Relaxed structures: Pm-3m SrTiO3(100) on F-43m GaSb(100)

5 cells of SrTiO3(100) on 4 of GaSb(100), with [02-1] along [01-1]; the film is strained by −1.0% and −1.0% in the plane and +0.8% along its normal. The learned potential PET-MAD placed the film on the substrate, for up to three pairs of terminations. DFT then relaxed up to 6 Å on each side of the interface, with the rest of the substrate held and the rest of the film rigid, and the same atoms of each slab alone.

The strained slab of Pm-3m SrTiO3(100) alone (75 O, 25 Sr and 25 Ti atoms), relaxed in r2SCAN+rVV10:
125
Lattice="0 8.6404 0 -8.6404 0 0 0 0 30.72" pbc="T T F"
O -5.562 0.419 6.545
O -8.153 1.285 6.545
O -2.106 2.147 6.545
O -4.697 3.013 6.545
O -7.29 3.875 6.545
O -1.241 4.741 6.545
O -3.834 5.603 6.545
O -6.426 6.469 6.545
O -0.377 7.332 6.545
O -2.969 8.197 6.545
Ti -3.911 1.31 6.631
Ti -0.455 3.038 6.631
Ti -5.64 4.767 6.631
Ti -2.183 6.495 6.631
Ti -7.367 8.223 6.631
Sr -1.29 0.436 8.375
Sr -6.474 2.164 8.376
Sr -3.018 3.892 8.376
Sr -8.203 5.62 8.375
Sr -4.746 7.348 8.377
O -3.86 1.293 8.482
O -0.404 3.021 8.482
O -5.589 4.749 8.482
O -2.132 6.477 8.482
O -7.316 8.206 8.482
O -4.728 3.024 10.45
O -7.321 3.885 10.45
O -1.272 4.752 10.45
O -3.865 5.613 10.45
O -0.409 7.341 10.45
O -5.593 0.429 10.45
O -8.185 1.295 10.45
Ti -3.877 1.299 10.462
O -2.137 2.157 10.45
Ti -0.422 3.027 10.462
Ti -5.606 4.755 10.462
O -6.456 6.48 10.45
Ti -2.15 6.483 10.462
Ti -7.334 8.211 10.462
O -3 8.208 10.45
Sr -1.278 0.432 12.4
O -3.87 1.296 12.4
Sr -6.462 2.16 12.4
O -0.413 3.024 12.4
Sr -3.006 3.888 12.4
O -5.598 4.752 12.4
Sr -8.19 5.616 12.4
O -2.142 6.48 12.4
Sr -4.734 7.345 12.4
O -7.326 8.209 12.4
O -5.598 0.432 14.367
O -8.19 1.296 14.367
Ti -3.87 1.296 14.367
O -2.142 2.16 14.367
O -4.734 3.024 14.367
Ti -0.413 3.024 14.367
O -7.326 3.888 14.367
Ti -5.598 4.752 14.367
O -1.278 4.752 14.367
O -3.87 5.616 14.367
O -6.462 6.48 14.367
Ti -2.142 6.48 14.367
O -0.413 7.345 14.367
Ti -7.326 8.209 14.367
O -3.006 8.209 14.367
Sr -1.278 0.432 16.333
O -3.87 1.296 16.333
Sr -6.462 2.16 16.333
O -0.413 3.024 16.333
Sr -3.006 3.888 16.333
O -5.598 4.752 16.333
Sr -8.19 5.616 16.333
O -2.142 6.48 16.333
Sr -4.734 7.345 16.333
O -7.326 8.209 16.333
O -5.598 0.432 18.3
O -8.19 1.296 18.3
Ti -3.87 1.296 18.3
O -2.142 2.16 18.3
O -4.734 3.024 18.3
Ti -0.413 3.024 18.3
O -7.326 3.888 18.3
Ti -5.598 4.752 18.3
O -1.278 4.752 18.3
O -3.87 5.616 18.3
O -6.462 6.48 18.3
Ti -2.142 6.48 18.3
O -0.413 7.345 18.3
Ti -7.326 8.209 18.3
O -3.006 8.209 18.3
Sr -1.272 0.434 20.21
O -3.871 1.294 20.247
Sr -6.456 2.162 20.21
O -0.415 3.022 20.247
Sr -3 3.89 20.21
O -5.599 4.75 20.247
Sr -8.184 5.619 20.21
O -2.143 6.478 20.247
Sr -4.728 7.347 20.21
O -7.327 8.206 20.247
O -5.598 0.429 22.223
O -8.193 1.293 22.224
O -2.142 2.158 22.223
O -4.736 3.021 22.224
O -7.326 3.886 22.223
O -1.28 4.75 22.224
O -3.87 5.614 22.223
O -6.465 6.478 22.224
O -0.414 7.342 22.223
O -3.008 8.206 22.224
Ti -3.863 1.301 22.267
Ti -0.407 3.029 22.267
Ti -5.591 4.757 22.267
Ti -2.135 6.485 22.267
Ti -7.319 8.213 22.267
Sr -1.27 0.437 23.986
Sr -6.454 2.165 23.986
Sr -2.998 3.893 23.986
Sr -8.182 5.621 23.986
Sr -4.726 7.349 23.986
O -3.873 1.292 24.183
O -0.417 3.02 24.183
O -5.601 4.748 24.183
O -2.145 6.476 24.183
O -7.329 8.204 24.183

The interface (32 Ga, 75 O, 32 Sb, 25 Sr and 25 Ti atoms), relaxed in r2SCAN+rVV10:
189
Lattice="0 8.6404 0 -8.6404 0 0 0 0 56" pbc="T T F"
Ga -8.632 -0.001 6.761
Ga -4.312 4.32 6.761
Sb -6.141 0 6.877
Sb -2.484 0.003 6.881
Sb -6.805 4.323 6.881
Sb -1.821 4.32 6.877
Ga -6.482 2.159 8.484
Ga -2.161 2.16 8.486
Ga -6.481 6.48 8.486
Ga -2.162 6.48 8.484
Sb -4.321 2.171 10.057
Sb 0 2.151 10.058
Sb -4.32 6.472 10.058
Sb -0.001 6.491 10.057
Ga -4.32 0 11.576
Ga 0 0 11.576
Ga -4.32 4.32 11.576
Ga 0 4.32 11.576
Sb -6.48 0 13.104
Sb -2.16 0 13.104
Sb -6.48 4.32 13.104
Sb -2.16 4.32 13.104
Ga -6.48 2.16 14.631
Ga -2.16 2.16 14.631
Ga -6.48 6.48 14.631
Ga -2.16 6.48 14.631
Sb -4.32 2.16 16.159
Sb 0 2.16 16.159
Sb -4.32 6.48 16.159
Sb 0 6.48 16.159
Ga -4.32 0 17.686
Ga 0 0 17.686
Ga -4.32 4.32 17.686
Ga 0 4.32 17.686
Sb -6.48 0 19.214
Sb -2.16 0 19.214
Sb -6.48 4.32 19.214
Sb -2.16 4.32 19.214
Ga -6.48 2.16 20.741
Ga -2.16 2.16 20.741
Ga -6.48 6.48 20.741
Ga -2.16 6.48 20.741
Sb -4.32 2.16 22.268
Sb 0 2.16 22.268
Sb -4.32 6.48 22.268
Sb 0 6.48 22.268
Ga -4.32 0 23.796
Ga 0 0 23.796
Ga -4.32 4.32 23.796
Ga 0 4.32 23.796
Sb -2.17 0.041 25.336
Sb -6.496 4.301 25.31
Sb -2.144 4.343 25.309
Sb -6.47 8.615 25.336
Ga -6.53 2.159 26.864
Ga -2.099 2.228 26.889
Ga -6.537 6.424 26.88
Ga -2.111 6.492 26.852
Ga -4.319 8.635 28.306
Sb 0.001 1.877 28.495
Sb -4.349 2.524 28.472
Sb -4.287 6.106 28.463
Sb -8.639 6.813 28.476
Ga -8.634 4.355 29.448
O -8.623 4.378 31.288
O -6.816 0.905 31.724
O -3.432 2.666 31.735
O -5.173 6.163 31.734
O -1.795 7.911 31.721
Sr -4.303 0.092 31.825
Sr -0.868 1.78 31.811
Sr -5.982 3.504 31.812
Sr -2.628 5.308 31.81
Sr -7.74 7.035 31.799
O -7.775 2.704 33.545
O -0.832 6.109 33.529
O -8.624 0.086 33.642
Ti -6.889 0.949 33.582
Ti -3.432 2.679 33.596
O -1.683 3.567 33.57
O -6.926 5.249 33.558
Ti -5.177 6.138 33.594
Ti -1.719 7.864 33.578
O -2.573 0.953 33.711
O -5.165 1.829 33.692
Ti -8.624 4.407 33.744
O -4.305 4.408 33.662
O -3.442 6.985 33.694
O -6.035 7.863 33.714
Sr -4.304 0.087 35.637
O -6.924 0.986 35.636
Sr -0.866 1.761 35.65
O -3.407 2.711 35.641
O -8.623 4.412 35.579
O -5.203 6.105 35.641
O -1.682 7.828 35.635
Sr -5.98 3.524 35.651
Sr -2.629 5.292 35.651
Sr -7.742 7.054 35.65
O -8.624 0.088 37.58
Ti -6.896 0.952 37.58
O -2.576 0.952 37.58
O -5.168 1.816 37.58
O -7.76 2.68 37.58
Ti -3.44 2.68 37.58
O -1.712 3.544 37.58
Ti -8.624 4.408 37.58
O -4.304 4.408 37.58
O -6.896 5.272 37.58
Ti -5.168 6.136 37.58
O -0.848 6.136 37.58
O -3.44 7 37.58
O -6.032 7.864 37.58
Ti -1.712 7.864 37.58
Sr -4.304 0.088 39.547
O -6.896 0.952 39.547
Sr -0.848 1.816 39.547
O -3.44 2.68 39.547
Sr -6.032 3.544 39.547
O -8.624 4.408 39.547
Sr -2.576 5.272 39.547
O -5.168 6.136 39.547
Sr -7.76 7 39.547
O -1.712 7.864 39.547
O -8.624 0.088 41.514
Ti -6.896 0.952 41.514
O -2.576 0.952 41.514
O -5.168 1.816 41.514
O -7.76 2.68 41.514
Ti -3.44 2.68 41.514
O -1.712 3.544 41.514
Ti -8.624 4.408 41.514
O -4.304 4.408 41.514
O -6.896 5.272 41.514
Ti -5.168 6.136 41.514
O -0.848 6.136 41.514
O -3.44 7 41.514
O -6.032 7.864 41.514
Ti -1.712 7.864 41.514
Sr -4.304 0.088 43.481
O -6.896 0.952 43.481
Sr -0.848 1.816 43.481
O -3.44 2.68 43.481
Sr -6.032 3.544 43.481
O -8.624 4.408 43.481
Sr -2.576 5.272 43.481
O -5.168 6.136 43.481
Sr -7.76 7 43.481
O -1.712 7.864 43.481
O -8.618 0.074 45.431
O -2.572 0.942 45.431
Ti -6.904 0.967 45.413
O -5.162 1.802 45.431
O -7.756 2.671 45.431
Ti -3.448 2.695 45.413
O -1.705 3.53 45.431
Ti -8.632 4.423 45.413
O -4.3 4.399 45.431
O -6.89 5.258 45.431
O -0.844 6.127 45.431
Ti -5.176 6.151 45.413
O -3.433 6.987 45.431
O -6.029 7.855 45.431
Ti -1.72 7.879 45.413
O -6.888 0.946 47.391
O -3.432 2.674 47.391
O -8.616 4.402 47.391
O -5.16 6.13 47.391
O -1.704 7.858 47.391
Sr -4.314 0.095 47.487
Sr -0.858 1.823 47.487
Sr -6.042 3.551 47.487
Sr -2.586 5.279 47.487
Sr -7.77 7.007 47.487
Ti -6.939 0.963 49.24
Ti -3.483 2.691 49.24
Ti -0.027 4.419 49.24
Ti -5.211 6.147 49.24
Ti -1.755 7.875 49.24
O -8.585 0.077 49.34
O -2.537 0.942 49.337
O -5.128 1.805 49.34
O -7.721 2.67 49.337
O -1.672 3.533 49.34
O -4.265 4.398 49.337
O -6.857 5.261 49.34
O -0.809 6.126 49.337
O -3.4 6.989 49.34
O -5.993 7.854 49.337

The strained slab of Pm-3m SrTiO3(100) alone (75 O, 25 Sr and 25 Ti atoms), relaxed in r2SCAN+rVV10:
125
Lattice="0 8.6404 0 -8.6404 0 0 0 0 30.72" pbc="T T F"
O -6.894 0.961 6.535
O -3.438 2.689 6.535
O -8.622 4.417 6.535
O -5.166 6.145 6.535
O -1.71 7.873 6.535
Sr -4.302 0.099 6.733
Sr -0.846 1.827 6.733
Sr -6.03 3.555 6.733
Sr -2.574 5.284 6.733
Sr -7.758 7.012 6.733
O -8.622 0.097 8.497
Ti -6.894 0.963 8.454
O -2.574 0.961 8.497
O -5.166 1.825 8.497
O -7.759 2.689 8.497
Ti -3.438 2.691 8.454
O -1.71 3.553 8.497
Ti -8.623 4.419 8.454
O -4.302 4.417 8.497
O -6.894 5.281 8.497
Ti -5.167 6.147 8.454
O -0.846 6.145 8.497
O -3.438 7.009 8.497
O -6.03 7.873 8.497
Ti -1.71 7.875 8.454
Sr -4.301 0.099 10.509
O -6.894 0.961 10.467
Sr -0.844 1.827 10.509
O -3.438 2.689 10.467
Sr -6.029 3.555 10.509
O -8.622 4.418 10.467
Sr -2.572 5.283 10.509
O -5.166 6.146 10.467
Sr -7.757 7.011 10.509
O -1.71 7.874 10.467
O -8.622 0.098 12.421
Ti -6.894 0.962 12.421
O -2.574 0.962 12.421
O -5.166 1.826 12.421
O -7.758 2.69 12.421
Ti -3.438 2.69 12.421
O -1.71 3.554 12.421
Ti -8.622 4.418 12.421
O -4.302 4.418 12.421
O -6.894 5.282 12.421
Ti -5.166 6.146 12.421
O -0.846 6.146 12.421
O -3.438 7.01 12.421
O -6.03 7.874 12.421
Ti -1.71 7.874 12.421
Sr -4.302 0.098 14.388
O -6.894 0.962 14.388
Sr -0.846 1.826 14.388
O -3.438 2.69 14.388
Sr -6.03 3.554 14.388
O -8.622 4.418 14.388
Sr -2.574 5.282 14.388
O -5.166 6.146 14.388
Sr -7.758 7.01 14.388
O -1.71 7.874 14.388
O -8.622 0.098 16.355
Ti -6.894 0.962 16.355
O -2.574 0.962 16.355
O -5.166 1.826 16.355
O -7.758 2.69 16.355
Ti -3.438 2.69 16.355
O -1.71 3.554 16.355
Ti -8.622 4.418 16.355
O -4.302 4.418 16.355
O -6.894 5.282 16.355
Ti -5.166 6.146 16.355
O -0.846 6.146 16.355
O -3.438 7.01 16.355
O -6.03 7.874 16.355
Ti -1.71 7.874 16.355
Sr -4.302 0.098 18.321
O -6.894 0.962 18.321
Sr -0.846 1.826 18.321
O -3.438 2.69 18.321
Sr -6.03 3.554 18.321
O -8.622 4.418 18.321
Sr -2.574 5.282 18.321
O -5.166 6.146 18.321
Sr -7.758 7.01 18.321
O -1.71 7.874 18.321
O -8.616 0.085 20.272
Ti -6.902 0.977 20.254
O -2.57 0.953 20.271
O -5.159 1.813 20.272
O -7.754 2.681 20.271
Ti -3.446 2.705 20.254
O -1.703 3.541 20.272
Ti -8.63 4.433 20.254
O -4.298 4.409 20.271
O -6.888 5.269 20.272
O -0.842 6.137 20.271
Ti -5.174 6.161 20.254
O -3.431 6.997 20.272
O -6.026 7.865 20.271
Ti -1.718 7.889 20.254
O -6.886 0.956 22.232
O -3.429 2.684 22.232
O -8.614 4.412 22.232
O -5.158 6.14 22.232
O -1.701 7.868 22.232
Sr -4.312 0.105 22.328
Sr -0.856 1.833 22.328
Sr -6.04 3.561 22.328
Sr -2.584 5.289 22.328
Sr -7.768 7.018 22.328
Ti -6.937 0.973 24.081
Ti -3.481 2.701 24.081
Ti -0.025 4.429 24.081
Ti -5.209 6.157 24.081
Ti -1.753 7.886 24.081
O -8.583 0.087 24.18
O -2.535 0.952 24.177
O -5.126 1.815 24.18
O -7.719 2.68 24.177
O -1.67 3.543 24.18
O -4.263 4.408 24.177
O -6.854 5.272 24.18
O -0.807 6.136 24.177
O -3.398 7 24.18
O -5.991 7.864 24.177

The interface (32 Ga, 75 O, 32 Sb, 25 Sr and 25 Ti atoms), relaxed in r2SCAN+rVV10:
189
Lattice="0 8.6404 0 -8.6404 0 0 0 0 60.48" pbc="T T F"
Sb -2.249 0.001 7.461
Sb -6.569 4.321 7.461
Ga -2.153 1.584 9.449
Ga -6.476 2.728 9.446
Ga -6.473 5.904 9.449
Ga -2.156 7.048 9.446
Sb -8.637 2.159 10.87
Sb -4.316 2.17 10.866
Sb -8.636 6.491 10.866
Sb -4.317 6.479 10.87
Ga -8.618 0.004 12.421
Ga -4.343 0.006 12.411
Ga -4.298 4.324 12.421
Ga -0.023 4.326 12.411
Sb -6.48 0 13.95
Sb -2.16 0 13.95
Sb -6.48 4.32 13.95
Sb -2.16 4.32 13.95
Ga -6.48 2.16 15.478
Ga -2.16 2.16 15.478
Ga -6.48 6.48 15.478
Ga -2.16 6.48 15.478
Sb -4.32 2.16 17.005
Sb 0 2.16 17.005
Sb -4.32 6.48 17.005
Sb 0 6.48 17.005
Ga -4.32 0 18.533
Ga 0 0 18.533
Ga -4.32 4.32 18.533
Ga 0 4.32 18.533
Sb -6.48 0 20.06
Sb -2.16 0 20.06
Sb -6.48 4.32 20.06
Sb -2.16 4.32 20.06
Ga -6.48 2.16 21.587
Ga -2.16 2.16 21.587
Ga -6.48 6.48 21.587
Ga -2.16 6.48 21.587
Sb -4.32 2.16 23.115
Sb 0 2.16 23.115
Sb -4.32 6.48 23.115
Sb 0 6.48 23.115
Ga -4.32 0 24.642
Ga 0 0 24.642
Ga -4.32 4.32 24.642
Ga 0 4.32 24.642
Sb -6.48 0 26.17
Sb -2.16 0 26.17
Sb -6.48 4.32 26.17
Sb -2.16 4.32 26.17
Ga -2.134 2.13 27.745
Ga -6.511 2.19 27.709
Ga -6.469 6.467 27.659
Ga -2.101 6.489 27.716
Sb -4.313 6.529 29.164
Sb -8.612 2.124 29.349
Sb -4.345 2.145 29.262
Sb -8.553 6.608 29.253
Ga -0.52 4.414 30.521
Ga -7.482 0.03 30.615
Ga -3.872 4.365 30.579
Ga -4.909 8.624 30.662
Sb -2.188 4.997 32.355
Sb -6.056 7.622 32.801
O -5.52 7.893 34.777
O -2.094 0.918 35.076
O -7.317 2.678 35.081
O -3.934 4.322 35.09
O -0.38 6.101 35.087
Sr -8.232 0.082 35.196
Sr -4.71 1.789 35.156
Sr -1.246 3.467 35.193
Sr -6.462 5.17 35.201
Sr -2.965 6.963 35.158
O -3.879 0.044 36.942
O -6.433 0.892 36.942
Ti -3.854 4.365 36.945
O -4.729 6.127 36.939
Ti -0.397 6.091 36.941
O -7.282 6.98 36.943
Ti -2.134 0.909 36.957
O -0.396 1.764 37.046
Ti -7.306 2.635 36.965
O -2.993 2.639 37.035
O -2.13 5.233 37.004
O -1.269 7.821 37.036
O -5.59 3.501 37.069
O -8.17 4.368 37.053
Ti -5.585 7.823 37.107
Sr -8.226 0.063 39.016
O -2.154 0.897 38.997
Sr -4.699 1.826 39.015
O -7.302 2.608 39.003
Sr -1.262 3.506 39.003
O -3.864 4.399 38.999
Sr -6.465 5.183 39.018
O -0.378 6.112 38.999
Sr -2.94 6.937 39.012
O -5.58 7.826 38.952
O -3.856 0.048 40.944
O -6.448 0.912 40.944
Ti -2.127 0.912 40.944
O -0.399 1.776 40.944
Ti -7.312 2.64 40.944
O -2.992 2.64 40.944
O -5.584 3.504 40.944
O -8.176 4.368 40.944
Ti -3.856 4.368 40.944
O -2.127 5.232 40.944
O -4.72 6.096 40.944
Ti -0.399 6.096 40.944
O -7.312 6.96 40.944
Ti -5.584 7.824 40.944
O -1.264 7.824 40.944
Sr -8.176 0.048 42.911
O -2.127 0.912 42.911
Sr -4.72 1.776 42.911
O -7.312 2.64 42.911
Sr -1.264 3.504 42.911
O -3.856 4.368 42.911
Sr -6.448 5.232 42.911
O -0.399 6.096 42.911
Sr -2.992 6.96 42.911
O -5.584 7.824 42.911
O -3.856 0.048 44.878
O -6.448 0.912 44.878
Ti -2.127 0.912 44.878
O -0.399 1.776 44.878
Ti -7.312 2.64 44.878
O -2.992 2.64 44.878
O -5.584 3.504 44.878
O -8.176 4.368 44.878
Ti -3.856 4.368 44.878
O -2.127 5.232 44.878
O -4.72 6.096 44.878
Ti -0.399 6.096 44.878
O -7.312 6.96 44.878
Ti -5.584 7.824 44.878
O -1.264 7.824 44.878
Sr -8.176 0.048 46.845
O -2.127 0.912 46.845
Sr -4.72 1.776 46.845
O -7.312 2.64 46.845
Sr -1.264 3.504 46.845
O -3.856 4.368 46.845
Sr -6.448 5.232 46.845
O -0.399 6.096 46.845
Sr -2.992 6.96 46.845
O -5.584 7.824 46.845
O -3.849 0.034 48.796
O -6.444 0.902 48.795
Ti -2.135 0.927 48.777
O -0.393 1.762 48.796
O -2.988 2.631 48.795
Ti -7.32 2.655 48.777
O -5.577 3.49 48.796
O -8.172 4.359 48.795
Ti -3.864 4.383 48.777
O -2.121 5.218 48.796
O -4.716 6.087 48.795
Ti -0.407 6.111 48.777
O -7.305 6.947 48.796
Ti -5.592 7.839 48.777
O -1.26 7.815 48.795
O -2.119 0.906 50.755
O -7.303 2.634 50.755
O -3.847 4.362 50.755
O -0.391 6.09 50.755
O -5.575 7.818 50.755
Sr -8.186 0.055 50.851
Sr -4.73 1.783 50.851
Sr -1.274 3.511 50.851
Sr -6.458 5.239 50.851
Sr -3.002 6.967 50.851
Ti -2.17 0.923 52.604
Ti -7.355 2.651 52.604
Ti -3.898 4.379 52.604
Ti -0.442 6.107 52.604
Ti -5.627 7.835 52.604
O -3.816 0.037 52.704
O -6.409 0.902 52.701
O -0.36 1.765 52.704
O -2.953 2.63 52.701
O -5.544 3.493 52.704
O -8.137 4.358 52.701
O -2.088 5.221 52.704
O -4.681 6.086 52.701
O -7.272 6.949 52.704
O -1.224 7.814 52.701
